Relaxed structures: Fm-3m ThO2(111) on R-3m TlErS2(0001)

2 cells of ThO2(111) on 2 of TlErS2(0001), with [10-1] along [11-20]; the film is strained by −0.2% and −0.2% in the plane and +0.3% along its normal. The learned potential PET-MAD placed the film on the substrate, for up to three pairs of terminations. DFT then relaxed up to 6 Å on each side of the interface, with the rest of the substrate held and the rest of the film rigid, and the same atoms of each slab alone.

The interface (6 Er, 24 O, 12 S, 12 Th and 6 Tl atoms), relaxed in r2SCAN+rVV10:
60
Lattice="-1.9727 3.4168 0 -5.9181 -3.4168 0 0 0 56" pbc="T T F"
Tl -4.038 -0.051 6.96
S -2.01 -1.156 8.822
S -5.894 -1.118 8.888
Er -1.96 1.149 10.328
Er -3.962 -2.284 10.405
S -3.915 0.024 11.895
S -0.033 -0.014 11.875
Tl -5.918 -1.139 14.126
Tl -1.973 -1.139 14.126
S -3.945 -2.278 16.383
S -1.973 1.139 16.383
Er -3.945 0 17.861
Er 0 0 17.861
S -5.918 -1.139 19.339
S -1.973 -1.139 19.339
Tl -3.945 -2.278 21.596
Tl -1.973 1.139 21.596
S -3.97 -0.016 23.844
S -7.864 0.014 23.864
Er -3.933 2.283 25.305
Er -5.93 -1.148 25.359
S -1.993 1.126 26.782
S -5.886 1.155 26.836
Tl -3.844 0.056 28.665
O -5.943 1.089 31.431
O -1.997 1.089 31.427
Th -3.971 -0.051 32.203
Th -1.997 3.367 32.185
O -5.944 -1.19 33.016
O -3.969 2.228 33.02
O -3.97 -0.05 34.576
O -1.997 3.367 34.565
Th -5.944 -1.19 35.395
Th -3.969 2.228 35.398
O -5.943 1.088 36.206
O -1.996 1.089 36.206
O -5.942 -1.189 37.823
O -3.97 2.228 37.823
Th -5.943 1.088 38.634
Th -1.997 1.089 38.634
O -3.97 -0.05 39.444
O -1.998 3.367 39.444
O -5.942 1.089 41.059
O -1.997 1.089 41.059
Th -3.97 -0.05 41.87
Th -1.997 3.366 41.87
O -5.943 -1.189 42.68
O -3.97 2.228 42.68
O -3.97 -0.05 44.295
O -1.997 3.366 44.295
Th -5.942 -1.19 45.116
Th -3.97 2.227 45.116
O -5.943 1.087 45.936
O -1.998 1.087 45.936
O -5.945 -1.192 47.447
O -3.972 2.225 47.447
Th -5.941 1.083 48.291
Th -1.996 1.083 48.291
O -3.972 -0.052 49.029
O -1.999 3.365 49.029

The strained slab of Fm-3m ThO2(111) alone (24 O and 12 Th atoms), relaxed in r2SCAN+rVV10:
36
Lattice="-1.9727 3.4168 0 -5.9181 -3.4168 0 0 0 30.72" pbc="T T F"
O -5.944 1.087 6.545
O -1.998 1.087 6.545
Th -3.97 -0.052 7.306
Th -1.998 3.365 7.306
O -5.943 -1.191 8.131
O -3.971 2.226 8.131
O -3.971 -0.052 9.679
O -1.998 3.364 9.679
Th -5.944 -1.191 10.506
Th -3.971 2.226 10.506
O -5.944 1.087 11.317
O -1.998 1.087 11.317
O -5.944 -1.192 12.932
O -3.971 2.225 12.932
Th -5.945 1.086 13.744
Th -1.999 1.086 13.744
O -3.972 -0.052 14.554
O -2 3.365 14.554
O -5.944 1.086 16.169
O -1.999 1.086 16.169
Th -3.972 -0.053 16.98
Th -1.999 3.364 16.98
O -5.945 -1.191 17.79
O -3.972 2.226 17.79
O -3.971 -0.053 19.405
O -1.999 3.364 19.405
Th -5.944 -1.192 20.225
Th -3.971 2.224 20.225
O -5.945 1.084 21.046
O -1.999 1.084 21.046
O -5.947 -1.194 22.556
O -3.974 2.223 22.556
Th -5.943 1.081 23.401
Th -1.998 1.081 23.401
O -3.974 -0.054 24.139
O -2.001 3.363 24.139
